Relaxed structures: Pnma BaCu2S2(100) on Fm-3m MgS(100)

3 cells of BaCu2S2(100) on 9 of MgS(100), with [011] along [011]; the film is strained by +1.7% and −4.2% in the plane and +1.6% along its normal. The learned potential PET-MAD placed the film on the substrate, for up to three pairs of terminations. DFT then relaxed up to 6 Å on each side of the interface, with the rest of the substrate held and the rest of the film rigid, and the same atoms of each slab alone.

The interface (30 Ba, 60 Cu, 63 Mg and 123 S atoms), relaxed in r2SCAN+rVV10:
276
Lattice="-10.9889 0 0 -3.6629 -10.9889 0 0 0 53.76" pbc="T T F"
S -12.822 -9.161 6.785
S -9.159 -9.161 6.785
S -5.496 -9.161 6.785
S -9.159 -5.498 6.785
S -5.496 -5.498 6.785
S -1.833 -5.498 6.785
S -9.159 -1.835 6.785
S -5.496 -1.835 6.785
S -1.833 -1.835 6.785
Mg -10.992 -7.327 6.968
Mg -7.329 -7.327 6.968
Mg -3.666 -7.327 6.968
Mg -10.992 -3.664 6.968
Mg -7.329 -3.664 6.968
Mg -3.666 -3.664 6.968
Mg -7.329 -0.001 6.968
Mg -3.666 -0.001 6.968
Mg -0.003 -0.001 6.968
Mg -12.82 -9.158 9.396
Mg -9.158 -9.158 9.396
Mg -5.495 -9.158 9.396
Mg -9.158 -5.495 9.396
Mg -5.495 -5.495 9.396
Mg -1.832 -5.495 9.396
Mg -9.158 -1.832 9.396
Mg -5.495 -1.832 9.396
Mg -1.832 -1.832 9.396
S -10.989 -7.329 9.476
S -7.327 -7.329 9.476
S -3.664 -7.329 9.476
S -10.989 -3.666 9.476
S -7.327 -3.666 9.476
S -3.664 -3.666 9.476
S -7.327 -0.003 9.476
S -3.664 -0.003 9.476
S -0.001 -0.003 9.476
S -12.82 -9.157 12.04
S -9.157 -9.157 12.04
S -5.494 -9.157 12.04
Mg -10.989 -7.326 12.04
Mg -7.326 -7.326 12.04
Mg -3.663 -7.326 12.04
S -9.157 -5.494 12.04
S -5.494 -5.494 12.04
S -1.831 -5.494 12.04
Mg -10.989 -3.663 12.04
Mg -7.326 -3.663 12.04
Mg -3.663 -3.663 12.04
S -9.157 -1.831 12.04
S -5.494 -1.831 12.04
S -1.831 -1.831 12.04
Mg -7.326 0 12.04
Mg -3.663 0 12.04
Mg 0 0 12.04
Mg -12.82 -9.157 14.63
Mg -9.157 -9.157 14.63
Mg -5.494 -9.157 14.63
S -10.989 -7.326 14.63
S -7.326 -7.326 14.63
S -3.663 -7.326 14.63
Mg -9.157 -5.494 14.63
Mg -5.494 -5.494 14.63
Mg -1.831 -5.494 14.63
S -10.989 -3.663 14.63
S -7.326 -3.663 14.63
S -3.663 -3.663 14.63
Mg -9.157 -1.831 14.63
Mg -5.494 -1.831 14.63
Mg -1.831 -1.831 14.63
S -7.326 0 14.63
S -3.663 0 14.63
S 0 0 14.63
S -12.82 -9.157 17.22
S -9.157 -9.157 17.22
S -5.494 -9.157 17.22
Mg -10.989 -7.326 17.22
Mg -7.326 -7.326 17.22
Mg -3.663 -7.326 17.22
S -9.157 -5.494 17.22
S -5.494 -5.494 17.22
S -1.831 -5.494 17.22
Mg -10.989 -3.663 17.22
Mg -7.326 -3.663 17.22
Mg -3.663 -3.663 17.22
S -9.157 -1.831 17.22
S -5.494 -1.831 17.22
S -1.831 -1.831 17.22
Mg -7.326 0 17.22
Mg -3.663 0 17.22
Mg 0 0 17.22
Mg -5.475 -9.169 19.774
Mg -12.803 -9.124 19.811
Mg -9.166 -9.148 19.806
S -7.34 -7.339 19.798
S -3.661 -7.326 19.802
Mg -9.158 -5.484 19.821
Mg -5.457 -5.487 19.84
Mg -1.834 -5.504 19.844
S -10.981 -3.709 19.821
S -7.295 -3.651 19.781
Mg -9.163 -1.85 19.797
Mg -1.822 -1.891 19.797
Mg -5.488 -1.817 19.781
S -10.988 -0.005 19.753
S -3.701 -0.008 19.849
S -10.948 -10.97 19.876
S -10.943 -7.332 19.886
S -3.689 -3.636 19.866
Mg -10.951 -0.099 22.248
S -5.541 -9.199 22.313
Mg -7.264 -7.3 22.295
Mg -7.244 -3.621 22.273
S -9.142 -1.873 22.282
S -1.824 -1.863 22.328
S -12.909 -9.139 22.368
Mg -3.757 -7.313 22.445
S -12.777 -5.518 22.405
S -5.508 -5.479 22.388
Mg -3.626 -0.046 22.409
Mg -11.164 -10.976 22.485
S -9.046 -5.495 22.521
Mg -10.901 -3.679 22.542
Mg -10.986 -7.279 22.602
Mg -3.631 -3.743 22.629
S -9.12 -9.154 22.683
S -5.512 -1.788 22.801
Cu -4.671 -9.564 24.408
Cu -12.395 -8.884 24.628
Cu -2.33 -6.207 24.625
Cu -8.589 -4.556 24.561
Cu -1.504 -2.45 24.569
Cu -8.995 -8.36 24.773
Cu -6.383 -1.02 24.767
S -4.117 -7.562 25.155
S -3.128 -3.988 25.19
S -10.394 -3.325 25.247
Cu -10.574 -0.872 25.228
S -8.453 -0.055 25.232
S -11.148 -7.128 25.26
S -1.893 -0.327 25.359
Cu -6.261 -6.894 25.64
Cu -5.214 -3.2 25.727
Cu -7.655 -10.532 25.909
S -6.823 -4.733 25.953
Cu -11.972 -4.726 26.094
S -7.696 -8.4 26.61
S -5.269 -1.168 26.771
Ba -8.163 -2.247 27.392
Ba -10.614 -9.488 27.471
Ba -9.257 -5.873 27.497
Ba -4.841 -9.486 27.677
Ba -3.785 -5.826 27.664
Ba -2.477 -2.175 27.727
S -11.989 -4.807 28.441
S -10.76 -1.11 28.549
S -13.222 -8.409 28.588
Cu -7.66 -8.5 29.191
Cu -5.261 -1.129 29.173
Cu -10.681 -3.217 29.448
Cu -13.067 -10.531 29.452
Cu -11.855 -6.852 29.462
Cu -6.406 -4.823 29.491
S -7.067 -10.74 29.771
S -5.846 -7.077 29.771
S -4.625 -3.414 29.771
S -9.751 -7.684 30.093
S -8.53 -4.021 30.093
S -7.309 -0.358 30.093
Cu -3.719 -7.91 30.437
Cu -2.498 -4.247 30.437
Cu -1.277 -0.584 30.437
Cu -9.156 -9.969 30.701
Cu -7.935 -6.306 30.701
Cu -6.714 -2.643 30.701
S -3.586 -9.988 31.426
S -2.365 -6.325 31.426
S -1.145 -2.662 31.426
Ba -11.83 -8.929 32.19
Ba -10.609 -5.266 32.19
Ba -9.388 -1.603 32.19
Ba -6.336 -8.93 32.341
Ba -5.115 -5.267 32.341
Ba -3.894 -1.604 32.341
S -9.081 -9.987 33.105
S -7.859 -6.324 33.105
S -6.639 -2.661 33.105
Cu -3.66 -9.967 33.831
Cu -2.439 -6.304 33.831
Cu -1.218 -2.641 33.831
Cu -9.213 -7.907 34.093
Cu -7.992 -4.244 34.093
Cu -6.771 -0.581 34.093
S -4.257 -7.683 34.438
S -3.037 -4.02 34.438
S -1.815 -0.357 34.438
S -12.562 -10.744 34.762
S -11.341 -7.081 34.762
S -10.12 -3.418 34.762
Cu -7.607 -10.519 35.103
Cu -6.386 -6.856 35.103
Cu -5.165 -3.193 35.103
Cu -13.156 -8.457 35.367
Cu -11.935 -4.794 35.367
Cu -10.714 -1.131 35.367
S -7.737 -8.441 36.092
S -6.516 -4.778 36.092
S -5.295 -1.115 36.092
Ba -10.481 -9.497 36.853
Ba -9.26 -5.834 36.853
Ba -8.039 -2.171 36.853
Ba -4.985 -9.494 37.01
Ba -3.764 -5.832 37.01
Ba -2.543 -2.168 37.01
S -13.231 -8.438 37.772
S -12.009 -4.775 37.772
S -10.789 -1.112 37.772
Cu -7.661 -8.456 38.496
Cu -6.44 -4.793 38.496
Cu -5.219 -1.13 38.496
Cu -13.099 -10.516 38.761
Cu -11.878 -6.853 38.761
Cu -10.657 -3.19 38.761
S -7.067 -10.74 39.103
S -5.846 -7.077 39.103
S -4.625 -3.414 39.103
S -9.751 -7.684 39.425
S -8.53 -4.021 39.425
S -7.309 -0.358 39.425
Cu -3.719 -7.91 39.77
Cu -2.498 -4.247 39.77
Cu -1.277 -0.584 39.77
Cu -9.156 -9.969 40.033
Cu -7.935 -6.306 40.033
Cu -6.714 -2.643 40.033
S -3.586 -9.988 40.758
S -2.365 -6.325 40.758
S -1.145 -2.662 40.758
Ba -11.83 -8.929 41.522
Ba -10.609 -5.266 41.522
Ba -9.388 -1.603 41.522
Ba -6.343 -8.921 41.678
Ba -5.122 -5.258 41.678
Ba -3.901 -1.596 41.678
S -9.075 -9.996 42.424
S -7.854 -6.333 42.424
S -6.633 -2.67 42.424
Cu -3.687 -9.939 43.119
Cu -2.466 -6.276 43.119
Cu -1.245 -2.613 43.119
Cu -9.153 -7.926 43.434
Cu -7.932 -4.263 43.434
Cu -6.711 -0.601 43.434
S -4.291 -7.662 43.766
S -3.07 -3.999 43.766
S -1.849 -0.336 43.766
S -12.563 -10.753 44.009
S -11.343 -7.09 44.009
S -10.122 -3.428 44.009
Cu -7.655 -10.521 44.501
Cu -6.434 -6.858 44.501
Cu -5.213 -3.195 44.501
Cu -13.207 -8.426 44.709
Cu -11.986 -4.763 44.709
Cu -10.765 -1.1 44.709
S -7.799 -8.429 45.509
S -6.578 -4.766 45.509
S -5.357 -1.103 45.509
Ba -10.632 -9.485 46.072
Ba -9.411 -5.822 46.072
Ba -8.19 -2.159 46.072
Ba -4.87 -9.531 46.321
Ba -3.649 -5.868 46.321
Ba -2.428 -2.205 46.321
S -13.243 -8.379 47.018
S -12.022 -4.716 47.018
S -10.801 -1.053 47.018

The strained slab of Pnma BaCu2S2(100) alone (30 Ba, 60 Cu and 60 S atoms), relaxed in r2SCAN+rVV10:
150
Lattice="-10.9889 0 0 -3.6629 -10.9889 0 0 0 35.84" pbc="T T F"
Cu -3.69 -9.938 6.811
Cu -2.469 -6.274 6.811
Cu -1.246 -2.612 6.812
S -4.144 -7.747 7.052
S -2.922 -4.083 7.052
S -1.702 -0.421 7.052
Cu -9.302 -7.83 7.183
Cu -8.082 -4.167 7.182
Cu -6.86 -0.504 7.183
S -12.524 -10.703 7.415
S -11.303 -7.04 7.415
S -10.082 -3.377 7.416
Cu -7.384 -10.659 7.778
Cu -6.164 -6.996 7.777
Cu -4.942 -3.333 7.777
Cu -13.041 -8.469 8.035
Cu -11.82 -4.807 8.037
Cu -10.6 -1.142 8.039
S -7.672 -8.517 8.463
S -6.451 -4.854 8.462
S -5.23 -1.191 8.464
Ba -10.466 -9.503 9.562
Ba -4.915 -9.531 9.639
Ba -3.694 -5.868 9.639
Ba -9.244 -5.84 9.562
Ba -8.023 -2.178 9.563
Ba -2.473 -2.205 9.639
S -13.189 -8.457 10.479
S -11.968 -4.794 10.479
S -10.747 -1.131 10.479
Cu -7.615 -8.495 11.233
Cu -6.394 -4.832 11.235
Cu -5.173 -1.169 11.233
Cu -13.091 -10.537 11.453
Cu -11.87 -6.875 11.452
Cu -10.649 -3.212 11.453
S -7.04 -10.75 11.758
S -5.819 -7.087 11.758
S -4.598 -3.424 11.758
S -9.724 -7.694 12.08
S -8.503 -4.031 12.08
S -7.282 -0.368 12.08
Cu -3.692 -7.92 12.425
Cu -2.471 -4.256 12.425
Cu -1.25 -0.594 12.425
Cu -9.129 -9.979 12.688
Cu -7.908 -6.316 12.688
Cu -6.687 -2.653 12.688
S -3.559 -9.997 13.413
S -2.338 -6.334 13.413
S -1.117 -2.671 13.413
Ba -11.803 -8.938 14.177
Ba -10.582 -5.276 14.177
Ba -9.361 -1.613 14.177
Ba -6.309 -8.939 14.328
Ba -5.088 -5.276 14.328
Ba -3.867 -1.613 14.328
S -9.053 -9.997 15.093
S -7.832 -6.334 15.093
S -6.611 -2.671 15.093
Cu -3.633 -9.976 15.818
Cu -2.412 -6.313 15.818
Cu -1.191 -2.65 15.818
Cu -9.186 -7.916 16.08
Cu -7.965 -4.253 16.08
Cu -6.744 -0.591 16.08
S -4.23 -7.692 16.425
S -3.009 -4.029 16.425
S -1.788 -0.366 16.425
S -12.535 -10.754 16.75
S -11.314 -7.091 16.75
S -10.093 -3.428 16.75
Cu -7.58 -10.528 17.091
Cu -6.359 -6.865 17.091
Cu -5.138 -3.203 17.091
Cu -13.129 -8.466 17.355
Cu -11.908 -4.803 17.355
Cu -10.687 -1.141 17.355
S -7.71 -8.45 18.079
S -6.489 -4.787 18.079
S -5.268 -1.124 18.079
Ba -10.454 -9.507 18.84
Ba -9.233 -5.843 18.84
Ba -8.012 -2.181 18.84
Ba -4.958 -9.504 18.997
Ba -3.737 -5.841 18.997
Ba -2.516 -2.178 18.997
S -13.203 -8.447 19.759
S -11.982 -4.784 19.759
S -10.761 -1.121 19.759
Cu -7.634 -8.466 20.483
Cu -6.413 -4.803 20.483
Cu -5.192 -1.14 20.483
Cu -13.072 -10.526 20.748
Cu -11.851 -6.863 20.748
Cu -10.63 -3.2 20.748
S -7.04 -10.75 21.09
S -5.819 -7.087 21.09
S -4.598 -3.424 21.09
S -9.724 -7.694 21.412
S -8.503 -4.031 21.412
S -7.282 -0.368 21.412
Cu -3.692 -7.92 21.757
Cu -2.471 -4.256 21.757
Cu -1.25 -0.594 21.757
Cu -9.129 -9.979 22.02
Cu -7.908 -6.316 22.02
Cu -6.687 -2.653 22.02
S -3.559 -9.997 22.745
S -2.338 -6.334 22.745
S -1.117 -2.671 22.745
Ba -11.803 -8.938 23.509
Ba -10.582 -5.276 23.509
Ba -9.361 -1.613 23.509
Ba -6.316 -8.931 23.666
Ba -5.095 -5.268 23.666
Ba -3.874 -1.605 23.666
S -9.048 -10.006 24.411
S -7.827 -6.343 24.411
S -6.606 -2.68 24.411
Cu -3.66 -9.948 25.107
Cu -2.439 -6.286 25.107
Cu -1.218 -2.623 25.107
Cu -9.126 -7.936 25.422
Cu -7.905 -4.273 25.422
Cu -6.684 -0.61 25.422
S -4.264 -7.671 25.753
S -3.043 -4.008 25.753
S -1.822 -0.345 25.753
S -12.536 -10.763 25.997
S -11.315 -7.1 25.997
S -10.094 -3.437 25.997
Cu -7.628 -10.53 26.489
Cu -6.407 -6.867 26.489
Cu -5.186 -3.204 26.489
Cu -13.179 -8.435 26.696
Cu -11.958 -4.772 26.696
Cu -10.737 -1.109 26.696
S -7.772 -8.438 27.496
S -6.551 -4.776 27.496
S -5.33 -1.113 27.496
Ba -10.605 -9.495 28.06
Ba -9.384 -5.832 28.06
Ba -8.163 -2.169 28.06
Ba -4.843 -9.541 28.308
Ba -3.622 -5.878 28.308
Ba -2.401 -2.215 28.308
S -13.216 -8.388 29.005
S -11.995 -4.725 29.005
S -10.774 -1.062 29.005

The interface (30 Ba, 60 Cu, 63 Mg and 123 S atoms), relaxed in r2SCAN+rVV10:
276
Lattice="-10.9889 0 0 -3.6629 -10.9889 0 0 0 53.76" pbc="T T F"
S -12.822 -9.161 6.712
S -9.159 -9.161 6.712
S -5.496 -9.161 6.712
S -9.159 -5.498 6.712
S -5.496 -5.498 6.712
S -1.833 -5.498 6.712
S -9.159 -1.835 6.712
S -5.496 -1.835 6.712
S -1.833 -1.835 6.712
Mg -10.992 -7.327 6.896
Mg -7.329 -7.327 6.896
Mg -3.666 -7.327 6.896
Mg -10.992 -3.664 6.896
Mg -7.329 -3.664 6.896
Mg -3.666 -3.664 6.896
Mg -7.329 -0.001 6.896
Mg -3.666 -0.001 6.896
Mg -0.003 -0.001 6.896
Mg -12.82 -9.158 9.324
Mg -9.158 -9.158 9.324
Mg -5.495 -9.158 9.324
Mg -9.158 -5.495 9.324
Mg -5.495 -5.495 9.324
Mg -1.832 -5.495 9.324
Mg -9.158 -1.832 9.324
Mg -5.495 -1.832 9.324
Mg -1.832 -1.832 9.324
S -10.989 -7.329 9.403
S -7.327 -7.329 9.403
S -3.664 -7.329 9.403
S -10.989 -3.666 9.403
S -7.327 -3.666 9.403
S -3.664 -3.666 9.403
S -7.327 -0.003 9.403
S -3.664 -0.003 9.403
S -0.001 -0.003 9.403
S -12.82 -9.157 11.967
S -9.157 -9.157 11.967
S -5.494 -9.157 11.967
Mg -10.989 -7.326 11.967
Mg -7.326 -7.326 11.967
Mg -3.663 -7.326 11.967
S -9.157 -5.494 11.967
S -5.494 -5.494 11.967
S -1.831 -5.494 11.967
Mg -10.989 -3.663 11.967
Mg -7.326 -3.663 11.967
Mg -3.663 -3.663 11.967
S -9.157 -1.831 11.967
S -5.494 -1.831 11.967
S -1.831 -1.831 11.967
Mg -7.326 0 11.967
Mg -3.663 0 11.967
Mg 0 0 11.967
Mg -12.82 -9.157 14.557
Mg -9.157 -9.157 14.557
Mg -5.494 -9.157 14.557
S -10.989 -7.326 14.557
S -7.326 -7.326 14.557
S -3.663 -7.326 14.557
Mg -9.157 -5.494 14.557
Mg -5.494 -5.494 14.557
Mg -1.831 -5.494 14.557
S -10.989 -3.663 14.557
S -7.326 -3.663 14.557
S -3.663 -3.663 14.557
Mg -9.157 -1.831 14.557
Mg -5.494 -1.831 14.557
Mg -1.831 -1.831 14.557
S -7.326 0 14.557
S -3.663 0 14.557
S 0 0 14.557
S -12.82 -9.157 17.148
S -9.157 -9.157 17.148
S -5.494 -9.157 17.148
Mg -10.989 -7.326 17.148
Mg -7.326 -7.326 17.148
Mg -3.663 -7.326 17.148
S -9.157 -5.494 17.148
S -5.494 -5.494 17.148
S -1.831 -5.494 17.148
Mg -10.989 -3.663 17.148
Mg -7.326 -3.663 17.148
Mg -3.663 -3.663 17.148
S -9.157 -1.831 17.148
S -5.494 -1.831 17.148
S -1.831 -1.831 17.148
Mg -7.326 0 17.148
Mg -3.663 0 17.148
Mg 0 0 17.148
S -7.362 -10.97 19.657
S -10.968 -7.371 19.683
S -7.342 -7.281 19.687
S -10.954 -3.672 19.667
Mg -1.833 -1.826 19.693
S -14.638 -10.973 19.779
Mg -12.854 -9.184 19.832
Mg -9.154 -9.165 19.76
Mg -5.458 -9.136 19.766
S -3.655 -7.33 19.814
Mg -9.163 -5.478 19.76
Mg -5.456 -5.476 19.82
Mg -1.853 -5.518 19.77
S -3.675 -3.681 19.772
S -7.339 -3.634 19.772
Mg -5.465 -1.869 19.809
Mg -9.185 -1.792 19.798
S -7.313 -0.028 19.771
Mg -7.281 -10.981 22.089
Mg -10.94 -7.374 22.128
Mg -7.376 -7.252 22.131
Mg -11.06 -3.615 22.107
S -1.853 -1.822 22.133
S -5.614 -9.07 22.302
S -12.68 -5.579 22.298
Mg -7.356 -3.634 22.281
Mg -7.275 -0.028 22.279
S -12.73 -9.24 22.525
S -9.115 -9.149 22.463
S -9.199 -5.48 22.474
S -5.564 -5.431 22.476
Mg -3.872 -10.943 22.647
Mg -3.634 -7.329 22.595
Mg -3.465 -3.716 22.558
S -9.191 -1.869 22.566
S -5.457 -1.795 22.565
S -3.704 -7.408 25.03
S -2.612 -3.76 24.963
S -1.163 -0.151 24.987
Ba -6.358 -8.634 25.592
Ba -10.857 -4.993 25.694
Ba -5.255 -4.939 25.693
Ba -3.974 -1.244 25.658
Ba -12.065 -8.673 25.756
Ba -9.525 -1.347 25.824
S -9.257 -7.573 26.392
S -8.057 -3.927 26.466
S -6.79 -0.241 26.456
Cu -2.477 -3.883 27.285
Cu -1.158 -0.207 27.298
Cu -3.639 -7.54 27.351
Cu -9.133 -9.624 27.472
Cu -7.964 -6.019 27.485
Cu -6.693 -2.337 27.49
S -13.954 -9.855 27.924
S -12.743 -6.191 27.883
S -11.554 -2.563 27.87
S -6.94 -10.444 28.158
S -5.754 -6.8 28.18
S -4.534 -3.107 28.201
Cu -10.523 -7.053 28.403
Cu -11.757 -10.712 28.457
Cu -9.365 -3.407 28.454
Cu -5.086 -9.08 28.811
Cu -3.871 -5.421 28.818
Cu -2.63 -1.741 28.802
S -10.505 -9.103 29.519
S -9.298 -5.456 29.533
S -8.085 -1.791 29.515
Ba -7.767 -8.055 30.297
Ba -6.558 -4.393 30.289
Ba -5.329 -0.725 30.283
Ba -13.232 -8.046 30.436
Ba -12.022 -4.39 30.427
Ba -10.8 -0.729 30.434
S -5.014 -9.11 31.191
S -3.793 -5.447 31.191
S -2.572 -1.784 31.191
Cu -10.582 -9.09 31.916
Cu -9.361 -5.427 31.916
Cu -8.14 -1.764 31.916
Cu -6.367 -10.693 32.178
Cu -5.146 -7.03 32.178
Cu -3.925 -3.367 32.178
S -12.4 -10.469 32.523
S -11.179 -6.806 32.523
S -9.958 -3.143 32.523
S -8.495 -9.867 32.848
S -7.274 -6.204 32.848
S -6.053 -2.541 32.848
Cu -3.54 -9.642 33.189
Cu -2.319 -5.979 33.189
Cu -1.098 -2.316 33.189
Cu -9.089 -7.58 33.453
Cu -7.868 -3.917 33.453
Cu -6.647 -0.254 33.453
S -3.67 -7.564 34.177
S -2.449 -3.901 34.177
S -1.228 -0.238 34.177
Ba -6.414 -8.62 34.938
Ba -5.193 -4.957 34.938
Ba -3.972 -1.294 34.938
Ba -11.907 -8.617 35.095
Ba -10.686 -4.955 35.095
Ba -9.465 -1.292 35.095
S -9.164 -7.561 35.857
S -7.943 -3.898 35.857
S -6.722 -0.235 35.857
Cu -3.594 -7.579 36.581
Cu -2.373 -3.916 36.581
Cu -1.152 -0.253 36.581
Cu -9.032 -9.639 36.846
Cu -7.811 -5.976 36.846
Cu -6.59 -2.313 36.846
S -13.989 -9.863 37.188
S -12.768 -6.2 37.188
S -11.547 -2.537 37.188
S -6.905 -10.47 37.51
S -5.684 -6.808 37.51
S -4.463 -3.145 37.51
Cu -11.862 -10.696 37.855
Cu -10.641 -7.033 37.855
Cu -9.42 -3.37 37.855
Cu -5.089 -9.092 38.119
Cu -3.868 -5.429 38.119
Cu -2.647 -1.766 38.119
S -10.508 -9.111 38.843
S -9.287 -5.448 38.843
S -8.066 -1.785 38.843
Ba -7.763 -8.052 39.607
Ba -6.542 -4.389 39.607
Ba -5.322 -0.726 39.607
Ba -13.258 -8.053 39.759
Ba -12.037 -4.39 39.759
Ba -10.816 -0.727 39.759
S -5.014 -9.11 40.523
S -3.793 -5.447 40.523
S -2.572 -1.784 40.523
Cu -10.582 -9.09 41.248
Cu -9.361 -5.427 41.248
Cu -8.14 -1.764 41.248
Cu -6.367 -10.693 41.51
Cu -5.146 -7.03 41.51
Cu -3.925 -3.367 41.51
S -12.4 -10.469 41.855
S -11.179 -6.806 41.855
S -9.958 -3.143 41.855
S -8.495 -9.867 42.18
S -7.274 -6.204 42.18
S -6.053 -2.541 42.18
Cu -3.546 -9.646 42.485
Cu -2.325 -5.984 42.485
Cu -1.104 -2.321 42.485
Cu -9.064 -7.613 42.739
Cu -7.843 -3.95 42.739
Cu -6.622 -0.287 42.739
S -3.653 -7.565 43.457
S -2.432 -3.902 43.457
S -1.211 -0.239 43.457
Ba -6.364 -8.644 44.244
Ba -5.143 -4.981 44.244
Ba -3.922 -1.318 44.244
Ba -11.925 -8.614 44.335
Ba -10.704 -4.951 44.335
Ba -9.483 -1.288 44.335
S -9.127 -7.629 45.424
S -7.906 -3.966 45.424
S -6.685 -0.303 45.424
Cu -3.481 -7.588 45.888
Cu -2.26 -3.925 45.888
Cu -1.039 -0.262 45.888
Cu -8.815 -9.778 46.124
Cu -7.594 -6.115 46.124
Cu -6.373 -2.452 46.124
S -13.962 -9.817 46.548
S -12.741 -6.154 46.548
S -11.521 -2.491 46.548
Cu -11.964 -10.616 46.716
Cu -10.743 -6.953 46.716
Cu -9.522 -3.29 46.716
S -6.816 -10.517 46.868
S -5.595 -6.854 46.868
S -4.374 -3.191 46.868
Cu -5.138 -9.048 47.1
Cu -3.917 -5.385 47.1
Cu -2.696 -1.722 47.1

The strained slab of Pnma BaCu2S2(100) alone (30 Ba, 60 Cu and 60 S atoms), relaxed in r2SCAN+rVV10:
150
Lattice="-10.9889 0 0 -3.6629 -10.9889 0 0 0 35.84" pbc="T T F"
S -3.703 -7.468 6.838
S -2.483 -3.806 6.838
S -1.261 -0.143 6.837
Ba -6.321 -8.623 7.533
Ba -5.102 -4.96 7.533
Ba -3.88 -1.297 7.533
Ba -12.1 -8.601 7.772
Ba -10.88 -4.938 7.771
Ba -9.658 -1.275 7.772
S -9.247 -7.561 8.308
S -8.027 -3.898 8.31
S -6.805 -0.235 8.31
Cu -3.701 -7.491 9.147
Cu -2.481 -3.831 9.147
Cu -1.26 -0.167 9.147
Cu -9.116 -9.652 9.337
Cu -7.899 -5.989 9.34
Cu -6.675 -2.326 9.338
S -13.993 -9.875 9.836
S -12.771 -6.212 9.836
S -11.551 -2.549 9.836
S -6.969 -10.44 10.092
S -5.75 -6.777 10.092
S -4.528 -3.114 10.092
Cu -11.77 -10.722 10.355
Cu -10.547 -7.06 10.354
Cu -9.329 -3.396 10.355
Cu -5.089 -9.057 10.704
Cu -3.869 -5.394 10.705
Cu -2.648 -1.732 10.704
S -10.527 -9.111 11.416
S -9.306 -5.448 11.417
S -8.085 -1.786 11.417
Ba -7.785 -8.049 12.184
Ba -6.564 -4.386 12.184
Ba -5.343 -0.723 12.183
Ba -13.26 -8.048 12.339
Ba -12.039 -4.386 12.339
Ba -10.818 -0.723 12.339
S -5.033 -9.103 13.091
S -3.812 -5.44 13.091
S -2.591 -1.777 13.091
Cu -10.602 -9.083 13.816
Cu -9.381 -5.42 13.816
Cu -8.16 -1.757 13.816
Cu -6.387 -10.686 14.078
Cu -5.166 -7.023 14.078
Cu -3.945 -3.36 14.078
S -12.42 -10.462 14.423
S -11.199 -6.799 14.423
S -9.978 -3.136 14.423
S -8.515 -9.86 14.747
S -7.294 -6.197 14.747
S -6.073 -2.534 14.747
Cu -3.56 -9.635 15.088
Cu -2.339 -5.972 15.088
Cu -1.118 -2.309 15.088
Cu -9.108 -7.573 15.352
Cu -7.888 -3.91 15.352
Cu -6.667 -0.247 15.352
S -3.69 -7.557 16.077
S -2.469 -3.894 16.077
S -1.248 -0.231 16.077
Ba -6.434 -8.613 16.838
Ba -5.213 -4.95 16.838
Ba -3.992 -1.287 16.838
Ba -11.927 -8.611 16.995
Ba -10.706 -4.948 16.995
Ba -9.485 -1.285 16.995
S -9.183 -7.554 17.757
S -7.962 -3.891 17.757
S -6.741 -0.228 17.757
Cu -3.614 -7.572 18.481
Cu -2.393 -3.909 18.481
Cu -1.172 -0.246 18.481
Cu -9.052 -9.632 18.746
Cu -7.831 -5.969 18.746
Cu -6.61 -2.306 18.746
S -14.009 -9.856 19.088
S -12.788 -6.193 19.088
S -11.567 -2.53 19.088
S -6.925 -10.464 19.41
S -5.704 -6.801 19.41
S -4.483 -3.138 19.41
Cu -11.882 -10.689 19.755
Cu -10.661 -7.026 19.755
Cu -9.44 -3.363 19.755
Cu -5.109 -9.085 20.018
Cu -3.888 -5.422 20.018
Cu -2.667 -1.759 20.018
S -10.528 -9.104 20.743
S -9.307 -5.441 20.743
S -8.086 -1.778 20.743
Ba -7.783 -8.045 21.507
Ba -6.562 -4.382 21.507
Ba -5.341 -0.719 21.507
Ba -13.278 -8.046 21.658
Ba -12.057 -4.383 21.658
Ba -10.836 -0.72 21.658
S -5.033 -9.103 22.423
S -3.812 -5.44 22.423
S -2.591 -1.777 22.423
Cu -10.602 -9.083 23.148
Cu -9.381 -5.42 23.148
Cu -8.16 -1.757 23.148
Cu -6.387 -10.686 23.41
Cu -5.166 -7.023 23.41
Cu -3.945 -3.36 23.41
S -12.42 -10.462 23.755
S -11.199 -6.799 23.755
S -9.978 -3.136 23.755
S -8.515 -9.86 24.079
S -7.294 -6.197 24.079
S -6.073 -2.534 24.079
Cu -3.566 -9.64 24.384
Cu -2.345 -5.977 24.384
Cu -1.124 -2.314 24.384
Cu -9.084 -7.606 24.638
Cu -7.863 -3.943 24.638
Cu -6.642 -0.28 24.638
S -3.673 -7.558 25.357
S -2.452 -3.895 25.357
S -1.231 -0.232 25.357
Ba -6.384 -8.637 26.143
Ba -5.163 -4.974 26.143
Ba -3.942 -1.311 26.143
Ba -11.945 -8.607 26.235
Ba -10.724 -4.944 26.235
Ba -9.503 -1.281 26.235
S -9.146 -7.622 27.324
S -7.926 -3.959 27.324
S -6.705 -0.296 27.324
Cu -3.501 -7.581 27.787
Cu -2.28 -3.918 27.787
Cu -1.059 -0.255 27.787
Cu -8.835 -9.771 28.024
Cu -7.614 -6.108 28.024
Cu -6.393 -2.446 28.024
S -13.982 -9.81 28.447
S -12.761 -6.147 28.447
S -11.54 -2.484 28.447
Cu -11.983 -10.609 28.616
Cu -10.762 -6.946 28.616
Cu -9.541 -3.283 28.616
S -6.836 -10.51 28.768
S -5.615 -6.847 28.768
S -4.394 -3.184 28.768
Cu -5.158 -9.041 29
Cu -3.937 -5.378 29
Cu -2.716 -1.715 29
